Relaxed structures from a DFT study of the etch step *Ir + *OH + HCl(g) → *Ir-Cl + H2O(g) (HCl turning OH into H2O; once the site has reacted with 1 HCl) on bare IrO2(110)

They can include metastable forms and reference structures, such as a clean host or a free molecule. Learned potentials proposed many of the starting structures, and made any amorphous part.

A slab (36 Ir and 72 O atoms), relaxed in r2SCAN+rVV10 with the first 36 atoms held:
108
Lattice="11.395 0 0 -4.3741 10.5221 0 0 0 22.5" pbc="T T F"
O 0 0 6
O 8.767 1.754 6
O 6.139 3.507 6
O 3.511 5.261 6
O 0.882 7.015 6
O -1.746 8.768 6
O 2.398 0.747 7.21
Ir 4.383 0.877 7.21
Ir 10.081 0.877 7.21
O 6.369 1.006 7.21
O -0.23 2.501 7.21
Ir 1.755 2.631 7.21
Ir 7.453 2.631 7.21
O 3.741 2.76 7.21
O 8.537 4.255 7.21
Ir -0.873 4.384 7.21
Ir 4.825 4.384 7.21
O 1.113 4.513 7.21
O 5.908 6.008 7.21
Ir 2.196 6.138 7.21
Ir 7.894 6.138 7.21
O -1.516 6.267 7.21
O 3.28 7.762 7.21
Ir -0.432 7.891 7.21
Ir 5.266 7.891 7.21
O 7.251 8.021 7.21
O 0.652 9.516 7.21
Ir -3.06 9.645 7.21
Ir 2.638 9.645 7.21
O 4.623 9.774 7.21
O 0 0 8.419
O 8.767 1.754 8.419
O 6.139 3.507 8.419
O 3.511 5.261 8.419
O 0.882 7.015 8.419
O -1.746 8.768 8.419
O 4.239 0.661 9.123
O 1.61 2.414 9.123
O -1.017 4.168 9.123
O 7.749 5.921 9.123
O 5.122 7.676 9.123
O 2.493 9.429 9.123
O 6.737 1.558 10.271
Ir 3.024 1.686 10.339
O 4.108 3.311 10.27
Ir 0.396 3.44 10.339
O 1.481 5.065 10.271
Ir 9.163 5.193 10.339
O -1.148 6.818 10.271
Ir 6.535 6.947 10.339
O 7.619 8.572 10.271
Ir 3.907 8.701 10.339
O 4.991 10.326 10.271
Ir 1.278 10.454 10.339
O 1.94 0.061 10.449
Ir 8.721 1.684 10.368
O -0.688 1.814 10.448
Ir 6.092 3.438 10.368
O 8.078 3.568 10.449
Ir 3.464 5.192 10.368
O 5.45 5.322 10.448
Ir 0.836 6.946 10.368
O 2.822 7.075 10.448
Ir -1.792 8.699 10.368
O 0.194 8.829 10.449
Ir 6.975 10.453 10.368
O 4.442 0.965 11.557
O 1.814 2.718 11.557
O -0.815 4.472 11.556
O 7.952 6.225 11.556
O 5.324 7.979 11.556
O 2.696 9.734 11.557
O 8.662 1.598 12.319
O 6.033 3.351 12.319
O 3.406 5.105 12.319
O 0.778 6.858 12.319
O -1.851 8.612 12.319
O 6.916 10.365 12.319
O 2.287 0.583 13.515
Ir 4.269 0.707 13.456
Ir 9.967 0.707 13.549
O -0.34 2.337 13.512
Ir 1.641 2.461 13.456
Ir 7.339 2.462 13.55
O 8.427 4.091 13.514
Ir -0.987 4.214 13.456
Ir 4.711 4.215 13.55
O 5.798 5.845 13.515
Ir 2.083 5.969 13.55
Ir 7.779 5.968 13.455
O 3.17 7.598 13.514
Ir -0.545 7.722 13.549
Ir 5.152 7.721 13.456
O 0.542 9.352 13.511
Ir -3.173 9.476 13.55
Ir 2.523 9.475 13.456
O 6.256 0.838 13.596
O 3.628 2.592 13.597
O 1 4.345 13.596
O -1.629 6.099 13.597
O 7.139 7.853 13.596
O 4.51 9.606 13.596
O 8.67 1.609 14.711
O 6.042 3.363 14.711
O 3.413 5.116 14.711
O 0.785 6.87 14.711
O -1.843 8.623 14.711
O 6.923 10.377 14.712

A slab (1 Cl, 1 H, 36 Ir and 72 O atoms), relaxed in r2SCAN+rVV10 with the first 36 atoms held:
110
Lattice="11.395 0 0 -4.3741 10.5221 0 0 0 22.5" pbc="T T F"
O 0 0 6
O 8.767 1.754 6
O 6.139 3.507 6
O 3.511 5.261 6
O 0.882 7.015 6
O -1.746 8.768 6
O 2.398 0.747 7.21
Ir 4.383 0.877 7.21
Ir 10.081 0.877 7.21
O 6.369 1.006 7.21
O -0.23 2.501 7.21
Ir 1.755 2.631 7.21
Ir 7.453 2.631 7.21
O 3.741 2.76 7.21
O 8.537 4.255 7.21
Ir -0.873 4.384 7.21
Ir 4.825 4.384 7.21
O 1.113 4.513 7.21
O 5.908 6.008 7.21
Ir 2.196 6.138 7.21
Ir 7.894 6.138 7.21
O -1.516 6.267 7.21
O 3.28 7.762 7.21
Ir -0.432 7.891 7.21
Ir 5.266 7.891 7.21
O 7.251 8.021 7.21
O 0.652 9.516 7.21
Ir -3.06 9.645 7.21
Ir 2.638 9.645 7.21
O 4.623 9.774 7.21
O 0 0 8.419
O 8.767 1.754 8.419
O 6.139 3.507 8.419
O 3.511 5.261 8.419
O 0.882 7.015 8.419
O -1.746 8.768 8.419
O 4.238 0.66 9.12
O 1.647 2.462 9.128
O -1.011 4.185 9.124
O 7.756 5.931 9.125
O 5.135 7.688 9.124
O 2.522 9.479 9.128
O 6.734 1.565 10.282
Ir 3.037 1.686 10.342
O 4.116 3.311 10.281
Ir 0.399 3.448 10.338
O 1.485 5.072 10.279
Ir 9.166 5.202 10.343
O -1.145 6.826 10.284
Ir 6.541 6.953 10.343
O 7.625 8.578 10.284
Ir 3.913 8.707 10.338
O 4.996 10.333 10.279
Ir 1.273 10.467 10.342
O 1.943 0.067 10.429
Ir 8.724 1.69 10.366
O -0.684 1.822 10.436
Ir 6.098 3.446 10.366
O 8.083 3.575 10.442
Ir 3.469 5.197 10.366
O 5.455 5.329 10.441
Ir 0.84 6.954 10.363
O 2.828 7.082 10.436
Ir -1.787 8.706 10.375
O 0.199 8.834 10.429
Ir 6.981 10.459 10.362
O 4.363 0.847 11.564
O 1.812 2.717 11.553
O -0.814 4.472 11.558
O 7.953 6.226 11.566
O 5.324 7.98 11.558
O 2.695 9.731 11.553
O 8.672 1.622 12.316
O 6.047 3.371 12.316
O 3.425 5.124 12.316
O 0.802 6.868 12.312
O -1.838 8.629 12.343
O 6.917 10.39 12.312
O 2.291 0.613 13.48
Ir 4.288 0.734 13.55
Ir 9.978 0.745 13.547
O -0.317 2.365 13.513
Ir 1.668 2.488 13.452
Ir 7.356 2.493 13.548
O 8.446 4.12 13.515
Ir -0.966 4.242 13.46
Ir 4.734 4.242 13.547
O 5.818 5.873 13.517
Ir 2.114 5.992 13.548
Ir 7.802 6 13.472
O 3.188 7.63 13.516
Ir -0.487 7.73 13.541
Ir 5.17 7.752 13.461
O 0.569 9.366 13.481
Ir -3.188 9.532 13.54
Ir 2.539 9.51 13.452
O 6.276 0.87 13.567
O 3.651 2.622 13.567
O 1.026 4.369 13.599
O -1.602 6.124 13.619
O 7.153 7.887 13.618
O 4.522 9.639 13.6
O 8.69 1.645 14.709
O 6.071 3.407 14.708
O 3.44 5.147 14.708
O 0.814 6.882 14.709
O 6.924 10.408 14.709
O -1.857 8.602 14.817
H -1.431 9.242 15.422
Cl 4.189 0.588 15.839

A slab (1 Cl, 1 H, 36 Ir and 72 O atoms), relaxed in r2SCAN+rVV10 with the first 36 atoms held:
110
Lattice="11.395 0 0 -4.3741 10.5221 0 0 0 22.5" pbc="T T F"
O 0 0 6
O 8.767 1.754 6
O 6.139 3.507 6
O 3.511 5.261 6
O 0.882 7.015 6
O -1.746 8.768 6
O 2.398 0.747 7.21
Ir 4.383 0.877 7.21
Ir 10.081 0.877 7.21
O 6.369 1.006 7.21
O -0.23 2.501 7.21
Ir 1.755 2.631 7.21
Ir 7.453 2.631 7.21
O 3.741 2.76 7.21
O 8.537 4.255 7.21
Ir -0.873 4.384 7.21
Ir 4.825 4.384 7.21
O 1.113 4.513 7.21
O 5.908 6.008 7.21
Ir 2.196 6.138 7.21
Ir 7.894 6.138 7.21
O -1.516 6.267 7.21
O 3.28 7.762 7.21
Ir -0.432 7.891 7.21
Ir 5.266 7.891 7.21
O 7.251 8.021 7.21
O 0.652 9.516 7.21
Ir -3.06 9.645 7.21
Ir 2.638 9.645 7.21
O 4.623 9.774 7.21
O 0 0 8.419
O 8.767 1.754 8.419
O 6.139 3.507 8.419
O 3.511 5.261 8.419
O 0.882 7.015 8.419
O -1.746 8.768 8.419
O 4.248 0.673 9.126
O 1.622 2.425 9.124
O -0.978 4.235 9.128
O 7.751 5.924 9.121
O 5.168 7.737 9.128
O 2.498 9.442 9.123
O 6.742 1.566 10.28
Ir 3.031 1.694 10.343
O 4.114 3.32 10.281
Ir 0.404 3.446 10.338
O 1.487 5.073 10.286
Ir 9.158 5.207 10.343
O -1.151 6.829 10.293
Ir 6.549 6.948 10.343
O 7.629 8.573 10.293
Ir 3.909 8.711 10.338
O 4.996 10.335 10.286
Ir 1.283 10.464 10.343
O 1.947 0.07 10.447
Ir 8.727 1.693 10.364
O -0.682 1.823 10.431
Ir 6.098 3.447 10.363
O 8.085 3.574 10.418
Ir 3.47 5.201 10.364
O 5.453 5.33 10.419
Ir 0.839 6.956 10.365
O 2.827 7.085 10.431
Ir -1.785 8.71 10.379
O 0.199 8.84 10.447
Ir 6.983 10.46 10.365
O 4.443 0.966 11.565
O 1.809 2.715 11.557
O -0.82 4.46 11.553
O 7.861 6.089 11.565
O 5.316 7.969 11.553
O 2.695 9.728 11.557
O 8.676 1.628 12.316
O 6.052 3.377 12.315
O 3.429 5.129 12.316
O 0.809 6.88 12.314
O -1.831 8.642 12.346
O 6.925 10.402 12.315
Ir 4.286 0.731 13.472
Ir 9.972 0.738 13.549
O -0.328 2.365 13.531
Ir 1.658 2.486 13.462
Ir 7.356 2.494 13.548
O 8.446 4.115 13.504
Ir -0.975 4.242 13.452
Ir 4.736 4.242 13.548
O 5.814 5.872 13.506
Ir 2.11 5.983 13.548
O -1.595 6.126 13.545
O 3.192 7.619 13.53
Ir -0.489 7.724 13.543
Ir 5.174 7.743 13.452
O 7.151 7.893 13.547
Ir -3.193 9.528 13.543
Ir 2.541 9.5 13.462
O 2.302 0.612 13.557
O 6.277 0.865 13.579
O 3.646 2.621 13.578
O 1.012 4.37 13.584
Ir 7.808 6.008 13.552
O 0.564 9.375 13.558
O 4.529 9.627 13.584
O 8.675 1.624 14.709
O 6.038 3.357 14.706
O 3.426 5.127 14.709
O 0.815 6.879 14.711
O 6.922 10.408 14.711
O -1.818 8.661 14.822
H -2.238 8.031 15.438
Cl 7.84 6.055 15.842

A slab (1 Cl, 1 H, 36 Ir and 72 O atoms), relaxed in r2SCAN+rVV10 with the first 36 atoms held:
110
Lattice="11.395 0 0 -4.3741 10.5221 0 0 0 25" pbc="T T F"
O 0 0 6
O 8.767 1.754 6
O 6.139 3.507 6
O 3.511 5.261 6
O 0.882 7.015 6
O -1.746 8.768 6
O 2.398 0.747 7.21
Ir 4.383 0.877 7.21
Ir 10.081 0.877 7.21
O 6.369 1.006 7.21
O -0.23 2.501 7.21
Ir 1.755 2.631 7.21
Ir 7.453 2.631 7.21
O 3.741 2.76 7.21
O 8.537 4.255 7.21
Ir -0.873 4.384 7.21
Ir 4.825 4.384 7.21
O 1.113 4.513 7.21
O 5.908 6.008 7.21
Ir 2.196 6.138 7.21
Ir 7.894 6.138 7.21
O -1.516 6.267 7.21
O 3.28 7.762 7.21
Ir -0.432 7.891 7.21
Ir 5.266 7.891 7.21
O 7.251 8.021 7.21
O 0.652 9.516 7.21
Ir -3.06 9.645 7.21
Ir 2.638 9.645 7.21
O 4.623 9.774 7.21
O 0 0 8.419
O 8.767 1.754 8.419
O 6.139 3.507 8.419
O 3.511 5.261 8.419
O 0.882 7.015 8.419
O -1.746 8.768 8.419
O 4.234 0.653 9.121
O 1.647 2.46 9.128
O -1.012 4.182 9.124
O 7.754 5.929 9.126
O 5.133 7.685 9.124
O 2.521 9.478 9.128
O 6.732 1.563 10.28
Ir 3.037 1.684 10.342
O 4.115 3.309 10.28
Ir 0.398 3.447 10.338
O 1.484 5.071 10.278
Ir 9.165 5.2 10.343
O -1.146 6.824 10.284
Ir 6.54 6.952 10.343
O 7.624 8.576 10.284
Ir 3.912 8.705 10.339
O 4.995 10.331 10.278
Ir 1.272 10.465 10.342
O 1.942 0.066 10.429
Ir 8.722 1.689 10.366
O -0.685 1.821 10.437
Ir 6.097 3.444 10.366
O 8.082 3.573 10.442
Ir 3.468 5.195 10.366
O 5.453 5.327 10.442
Ir 0.839 6.952 10.362
O 2.827 7.081 10.437
Ir -1.789 8.704 10.374
O 0.198 8.833 10.429
Ir 6.979 10.458 10.362
O 4.362 0.845 11.565
O 1.812 2.717 11.553
O -0.815 4.469 11.558
O 7.95 6.222 11.566
O 5.322 7.978 11.558
O 2.696 9.731 11.553
O 8.67 1.618 12.315
O 6.045 3.367 12.316
O 3.422 5.12 12.315
O 0.799 6.865 12.312
O -1.842 8.625 12.343
O 6.915 10.388 12.312
O 2.289 0.61 13.481
Ir 4.286 0.731 13.55
Ir 9.975 0.742 13.547
O -0.32 2.362 13.514
Ir 1.665 2.484 13.451
Ir 7.354 2.489 13.547
O 8.443 4.116 13.514
Ir -0.968 4.239 13.46
Ir 4.731 4.239 13.547
O 5.816 5.87 13.514
Ir 2.112 5.989 13.547
Ir 7.8 5.997 13.473
O 3.186 7.626 13.514
Ir -0.489 7.726 13.541
Ir 5.168 7.748 13.461
O 0.567 9.363 13.481
Ir -3.191 9.529 13.541
Ir 2.537 9.506 13.452
O 6.274 0.866 13.568
O 3.648 2.619 13.568
O 1.024 4.365 13.599
O -1.604 6.122 13.617
O 7.15 7.884 13.618
O 4.52 9.636 13.599
O 8.688 1.643 14.708
O 6.069 3.403 14.707
O 3.438 5.146 14.708
O 0.814 6.881 14.709
O 6.923 10.408 14.709
O -1.859 8.599 14.817
H -1.432 9.238 15.422
Cl 4.187 0.583 15.838

A slab (2 Cl, 2 H, 36 Ir and 72 O atoms), relaxed in r2SCAN+rVV10 with the first 36 atoms held:
112
Lattice="11.395 0 0 -4.3741 10.5221 0 0 0 25" pbc="T T F"
O 0 0 6
O 8.767 1.754 6
O 6.139 3.507 6
O 3.511 5.261 6
O 0.882 7.015 6
O -1.746 8.768 6
O 2.398 0.747 7.21
Ir 4.383 0.877 7.21
Ir 10.081 0.877 7.21
O 6.369 1.006 7.21
O -0.23 2.501 7.21
Ir 1.755 2.631 7.21
Ir 7.453 2.631 7.21
O 3.741 2.76 7.21
O 8.537 4.255 7.21
Ir -0.873 4.384 7.21
Ir 4.825 4.384 7.21
O 1.113 4.513 7.21
O 5.908 6.008 7.21
Ir 2.196 6.138 7.21
Ir 7.894 6.138 7.21
O -1.516 6.267 7.21
O 3.28 7.762 7.21
Ir -0.432 7.891 7.21
Ir 5.266 7.891 7.21
O 7.251 8.021 7.21
O 0.652 9.516 7.21
Ir -3.06 9.645 7.21
Ir 2.638 9.645 7.21
O 4.623 9.774 7.21
O 0 0 8.419
O 8.767 1.754 8.419
O 6.139 3.507 8.419
O 3.511 5.261 8.419
O 0.882 7.015 8.419
O -1.746 8.768 8.419
O 4.249 0.675 9.125
O 1.661 2.476 9.128
O -0.97 4.251 9.128
O 7.758 5.935 9.124
O 5.181 7.752 9.128
O 2.532 9.499 9.128
O 6.743 1.576 10.295
Ir 3.047 1.699 10.346
O 4.123 3.324 10.295
Ir 0.409 3.457 10.337
O 1.49 5.084 10.296
Ir 9.162 5.214 10.346
O -1.149 6.837 10.305
Ir 6.554 6.954 10.346
O 7.637 8.578 10.305
Ir 3.917 8.719 10.337
O 5.005 10.343 10.296
Ir 1.281 10.481 10.346
O 1.954 0.079 10.423
Ir 8.733 1.701 10.366
O -0.674 1.831 10.419
Ir 6.105 3.457 10.366
O 8.091 3.581 10.414
Ir 3.475 5.21 10.366
O 5.457 5.339 10.414
Ir 0.841 6.967 10.359
O 2.832 7.096 10.419
Ir -1.779 8.719 10.379
O 0.205 8.849 10.423
Ir 6.993 10.466 10.359
O 4.382 0.875 11.573
O 1.81 2.718 11.553
O -0.823 4.453 11.553
O 7.858 6.084 11.573
O 5.31 7.964 11.553
O 2.697 9.729 11.553
O 8.688 1.655 12.319
O 6.067 3.401 12.321
O 3.449 5.151 12.319
O 0.825 6.902 12.313
O 6.938 10.427 12.313
O -1.818 8.661 12.356
O 2.302 0.65 13.493
O -0.305 2.396 13.53
Ir 1.684 2.522 13.454
O 8.469 4.15 13.533
Ir -0.951 4.272 13.455
O 5.838 5.906 13.533
O -1.563 6.153 13.545
Ir -0.442 7.744 13.533
O 3.212 7.653 13.529
Ir 5.192 7.776 13.455
O 7.164 7.933 13.545
O 0.599 9.39 13.494
Ir 2.564 9.537 13.454
Ir -3.192 9.579 13.532
Ir 4.303 0.756 13.555
Ir 9.987 0.778 13.553
O 6.296 0.897 13.576
Ir 7.374 2.527 13.556
O 3.668 2.651 13.575
Ir 4.759 4.272 13.556
O 1.04 4.401 13.587
Ir 2.141 6.013 13.553
Ir 7.834 6.049 13.561
O 4.546 9.665 13.586
O 8.696 1.664 14.715
O 6.071 3.406 14.715
O 3.455 5.161 14.715
O 0.841 6.904 14.716
O 6.935 10.442 14.716
O -1.822 8.654 14.958
H -2.29 7.95 15.514
H -1.347 9.365 15.513
Cl 4.121 0.486 15.856
Cl 7.97 6.251 15.867

A slab (2 Cl, 36 Ir and 71 O atoms), relaxed in r2SCAN+rVV10 with the first 36 atoms held:
109
Lattice="11.395 0 0 -4.3741 10.5221 0 0 0 25" pbc="T T F"
O 0 0 6
O 8.767 1.754 6
O 6.139 3.507 6
O 3.51 5.261 6
O 0.882 7.015 6
O -1.746 8.768 6
O 2.398 0.747 7.21
Ir 4.383 0.877 7.21
Ir 10.081 0.877 7.21
O 6.369 1.006 7.21
O -0.23 2.501 7.21
Ir 1.755 2.63 7.21
Ir 7.453 2.63 7.21
O 3.741 2.76 7.21
O 8.537 4.255 7.21
Ir -0.873 4.384 7.21
Ir 4.824 4.384 7.21
O 1.112 4.514 7.21
O 5.908 6.008 7.21
Ir 2.196 6.138 7.21
Ir 7.894 6.138 7.21
O -1.516 6.267 7.21
O 3.28 7.762 7.21
Ir -0.432 7.892 7.21
Ir 5.266 7.892 7.21
O 7.251 8.021 7.21
O 0.652 9.516 7.21
Ir -3.06 9.645 7.21
Ir 2.638 9.645 7.21
O 4.623 9.774 7.21
O 0 0 8.419
O 8.767 1.754 8.419
O 6.139 3.507 8.419
O 3.51 5.261 8.419
O 0.882 7.015 8.419
O -1.746 8.768 8.419
O 4.24 0.661 9.123
O 1.659 2.471 9.129
O -1.004 4.193 9.123
O 7.761 5.939 9.126
O 5.14 7.697 9.123
O 2.527 9.494 9.129
O 6.735 1.569 10.285
Ir 3.042 1.687 10.346
O 4.12 3.314 10.285
Ir 0.403 3.452 10.336
O 1.488 5.077 10.282
Ir 9.17 5.207 10.343
O -1.142 6.832 10.299
Ir 6.544 6.959 10.343
O 7.629 8.583 10.298
Ir 3.915 8.712 10.336
O 4.999 10.338 10.282
Ir 1.272 10.471 10.346
O 1.946 0.071 10.434
Ir 8.726 1.696 10.363
O -0.681 1.827 10.427
Ir 6.101 3.451 10.363
O 8.086 3.58 10.432
Ir 3.472 5.202 10.363
O 5.458 5.334 10.432
Ir 0.842 6.96 10.361
O 2.83 7.087 10.427
Ir -1.784 8.711 10.395
O 0.201 8.838 10.434
Ir 6.985 10.464 10.361
O 4.346 0.821 11.574
O 1.809 2.713 11.552
O -0.813 4.468 11.553
O 7.952 6.224 11.565
O 5.32 7.979 11.553
O 2.693 9.726 11.552
O 8.68 1.639 12.31
O 6.059 3.388 12.31
O 3.438 5.137 12.31
O 0.816 6.891 12.308
O 6.932 10.413 12.309
O -1.828 8.646 12.39
O 2.299 0.634 13.538
Ir 9.976 0.761 13.545
O 6.289 0.889 13.535
O -0.308 2.374 13.52
Ir 1.68 2.498 13.452
Ir 7.366 2.511 13.54
O 3.663 2.641 13.535
O 8.457 4.135 13.515
Ir -0.954 4.248 13.454
Ir 4.747 4.258 13.54
O 5.828 5.889 13.514
Ir 2.129 5.997 13.545
Ir 7.813 6.017 13.474
O 3.193 7.641 13.52
Ir 5.171 7.764 13.454
O 0.585 9.381 13.538
Ir 2.544 9.525 13.452
Ir 4.303 0.757 13.57
O 1.039 4.377 13.581
O -1.582 6.122 13.608
Ir -0.454 7.721 13.582
O 7.143 7.904 13.608
Ir -3.209 9.559 13.583
O 4.525 9.654 13.581
O 8.691 1.661 14.705
O 6.087 3.429 14.699
O 3.454 5.155 14.705
O 0.845 6.862 14.727
O 6.894 10.429 14.726
Cl -1.873 8.577 15.252
Cl 4.347 0.822 15.837

A slab (2 Cl, 36 Ir and 71 O atoms), relaxed in r2SCAN+rVV10 with the first 36 atoms held:
109
Lattice="11.395 0 0 -4.3741 10.5221 0 0 0 25" pbc="T T F"
O 0 0 6
O 8.77 1.75 6
O 6.14 3.51 6
O 3.51 5.26 6
O 0.88 7.01 6
O -1.75 8.77 6
O 2.4 0.75 7.21
Ir 4.38 0.88 7.21
Ir 10.08 0.88 7.21
O 6.37 1.01 7.21
O -0.23 2.5 7.21
Ir 1.76 2.63 7.21
Ir 7.45 2.63 7.21
O 3.74 2.76 7.21
O 8.54 4.25 7.21
Ir -0.87 4.38 7.21
Ir 4.82 4.38 7.21
O 1.11 4.51 7.21
O 5.91 6.01 7.21
Ir 2.2 6.14 7.21
Ir 7.89 6.14 7.21
O -1.52 6.27 7.21
O 3.28 7.76 7.21
Ir -0.43 7.89 7.21
Ir 5.27 7.89 7.21
O 7.25 8.02 7.21
O 0.65 9.52 7.21
Ir -3.06 9.65 7.21
Ir 2.64 9.65 7.21
O 4.62 9.77 7.21
O 0 0 8.42
O 8.77 1.75 8.42
O 6.14 3.51 8.42
O 3.51 5.26 8.42
O 0.88 7.01 8.42
O -1.75 8.77 8.42
O 4.243 0.667 9.126
O 1.618 2.419 9.123
O -0.979 4.238 9.128
O 7.752 5.925 9.122
O 5.17 7.733 9.128
O 2.494 9.436 9.122
O 6.741 1.563 10.272
Ir 3.03 1.692 10.343
O 4.113 3.316 10.273
Ir 0.402 3.444 10.336
O 1.485 5.07 10.279
Ir 9.156 5.208 10.346
O -1.154 6.828 10.3
Ir 6.551 6.945 10.346
O 7.629 8.571 10.3
Ir 3.908 8.707 10.335
O 4.995 10.331 10.278
Ir 1.282 10.461 10.342
Ir 8.726 1.69 10.361
O -0.683 1.819 10.432
Ir 6.097 3.443 10.359
O 8.084 3.572 10.417
Ir 3.469 5.198 10.361
O 5.453 5.327 10.419
Ir 0.835 6.952 10.363
O 2.824 7.082 10.431
Ir -1.787 8.708 10.399
Ir 6.982 10.455 10.363
O 1.946 0.068 10.457
O 0.197 8.837 10.455
O 4.443 0.966 11.563
O 1.81 2.722 11.553
O -0.825 4.455 11.553
O 7.873 6.105 11.573
O 5.313 7.963 11.553
O 2.701 9.731 11.552
O 8.666 1.62 12.309
O 6.044 3.364 12.308
O 3.426 5.116 12.309
O 0.797 6.86 12.308
O 6.911 10.384 12.308
O -1.835 8.634 12.389
Ir -0.98 4.241 13.45
Ir 5.175 7.737 13.45
O 2.287 0.621 13.541
Ir 4.281 0.722 13.47
Ir 9.962 0.741 13.544
O -0.335 2.364 13.509
Ir 1.652 2.487 13.454
Ir 7.349 2.488 13.54
O 8.439 4.107 13.472
Ir 4.733 4.233 13.54
O 5.809 5.862 13.472
Ir 2.117 5.976 13.544
O 3.195 7.612 13.509
O 0.578 9.365 13.541
Ir 2.545 9.494 13.453
O 6.272 0.857 13.579
O 3.64 2.613 13.579
O 1.01 4.369 13.59
Ir 7.8 5.996 13.565
O -1.596 6.114 13.594
Ir -0.462 7.706 13.58
O 7.141 7.887 13.594
Ir -3.22 9.545 13.58
O 4.529 9.624 13.59
O 8.67 1.63 14.704
O 6.029 3.342 14.697
O 3.433 5.124 14.704
O 0.851 6.87 14.725
O 6.899 10.437 14.725
Cl -1.786 8.707 15.251
Cl 7.702 5.852 15.825

A slab (2 Cl, 36 Ir and 71 O atoms), relaxed in r2SCAN+rVV10 with the first 36 atoms held:
109
Lattice="11.395 0 0 -4.3741 10.5221 0 0 0 25" pbc="T T F"
O 0 0 6
O 8.77 1.75 6
O 6.14 3.51 6
O 3.51 5.26 6
O 0.88 7.01 6
O -1.75 8.77 6
O 2.4 0.75 7.21
Ir 4.38 0.88 7.21
Ir 10.08 0.88 7.21
O 6.37 1.01 7.21
O -0.23 2.5 7.21
Ir 1.76 2.63 7.21
Ir 7.45 2.63 7.21
O 3.74 2.76 7.21
O 8.54 4.25 7.21
Ir -0.87 4.38 7.21
Ir 4.82 4.38 7.21
O 1.11 4.51 7.21
O 5.91 6.01 7.21
Ir 2.2 6.14 7.21
Ir 7.89 6.14 7.21
O -1.52 6.27 7.21
O 3.28 7.76 7.21
Ir -0.43 7.89 7.21
Ir 5.27 7.89 7.21
O 7.25 8.02 7.21
O 0.65 9.52 7.21
Ir -3.06 9.65 7.21
Ir 2.64 9.65 7.21
O 4.62 9.77 7.21
O 0 0 8.42
O 8.77 1.75 8.42
O 6.14 3.51 8.42
O 3.51 5.26 8.42
O 0.88 7.01 8.42
O -1.75 8.77 8.42
O 4.281 0.716 9.131
O 1.617 2.42 9.123
O -1.006 4.189 9.124
O 7.758 5.933 9.125
O 5.164 7.742 9.129
O 2.489 9.427 9.12
O 6.746 1.557 10.28
Ir 3.028 1.694 10.342
O 4.114 3.318 10.279
Ir 0.402 3.447 10.338
O 1.485 5.072 10.276
Ir 9.167 5.202 10.343
O -1.147 6.828 10.295
Ir 6.543 6.952 10.342
O 7.628 8.577 10.3
Ir 3.9 8.714 10.341
O 4.989 10.333 10.281
Ir 1.292 10.454 10.344
O 1.946 0.069 10.449
Ir 8.728 1.692 10.361
O -0.682 1.821 10.438
Ir 6.098 3.444 10.366
O 8.085 3.575 10.437
Ir 3.47 5.199 10.361
O 5.456 5.328 10.431
Ir 0.837 6.954 10.357
O 2.826 7.08 10.416
Ir -1.788 8.708 10.397
O 0.194 8.837 10.433
Ir 6.982 10.457 10.363
O 4.432 0.95 11.56
O 1.815 2.72 11.554
O -0.809 4.478 11.557
O 7.944 6.214 11.565
O 5.315 7.965 11.554
O 2.612 9.606 11.562
O 8.67 1.624 12.306
O 6.05 3.374 12.314
O 3.431 5.121 12.31
O 0.8 6.868 12.303
O 6.922 10.388 12.309
O -1.834 8.636 12.39
Ir 4.296 0.726 13.463
Ir 9.971 0.749 13.539
O 6.279 0.872 13.55
O -0.32 2.365 13.509
Ir 1.668 2.487 13.456
Ir 7.357 2.495 13.542
O 8.445 4.123 13.512
Ir -0.967 4.239 13.458
Ir 4.737 4.24 13.546
O 5.816 5.875 13.518
Ir 2.123 5.985 13.54
Ir 7.8 6.004 13.473
O 3.193 7.616 13.474
Ir 5.165 7.753 13.451
O 0.572 9.372 13.502
Ir 2.55 9.51 13.549
O 4.532 9.641 13.544
O 2.302 0.621 13.553
O 3.658 2.612 13.589
O 1.027 4.369 13.582
O -1.597 6.115 13.622
Ir -0.457 7.709 13.576
O 7.133 7.89 13.631
Ir -3.215 9.548 13.585
O 8.697 1.66 14.697
O 6.07 3.396 14.71
O 3.434 5.134 14.705
O 0.832 6.837 14.714
O 6.899 10.442 14.725
Cl -1.814 8.655 15.26
Cl 2.516 9.444 15.814
